Relaxed surfaces of SnO (P4/ncc)

Miller indices refer to the conventional cell with roughly a = 8.5 Å, c = 11.6 Å. A slab's termination, or an adsorbate's site, needn't be the most stable one. Unless it was free, the lattice is the bulk crystal's, which may come from another functional.

A (001) slab (20 O and 20 Sn atoms), relaxed in r2SCAN+rVV10:
40
Lattice="8.4134 0 0 0 8.4134 0 0 0 22.9638" pbc="T T F"
Sn 6.31 6.31 7.099
Sn 4.592 1.285 7.197
Sn 8.028 2.922 7.197
Sn 2.922 4.592 7.197
Sn 1.285 8.028 7.197
O 6.31 2.103 8.343
O 7.167 4.64 8.279
O 4.64 5.453 8.279
O 2.103 6.31 8.343
O 7.98 7.167 8.279
O 5.453 7.98 8.279
O 2.95 0.428 8.42
O 0.428 1.257 8.42
O 3.778 2.95 8.42
O 1.257 3.778 8.42
Sn 7.117 0.389 9.497
Sn 5.503 3.818 9.497
Sn 0.389 5.503 9.497
Sn 3.818 7.117 9.497
Sn 2.103 2.103 9.602
Sn 6.31 6.31 13.362
Sn 8.024 1.296 13.466
Sn 4.596 2.91 13.466
Sn 1.296 4.596 13.466
Sn 2.91 8.024 13.466
O 5.464 4.635 14.544
O 7.985 5.464 14.544
O 4.635 7.157 14.544
O 7.157 7.985 14.544
O 6.31 2.103 14.621
O 2.103 6.31 14.621
O 1.246 0.434 14.685
O 3.773 1.246 14.685
O 0.434 2.961 14.685
O 2.961 3.773 14.685
Sn 5.491 0.386 15.767
Sn 7.129 3.821 15.767
Sn 3.821 5.491 15.767
Sn 0.386 7.129 15.767
Sn 2.103 2.103 15.865
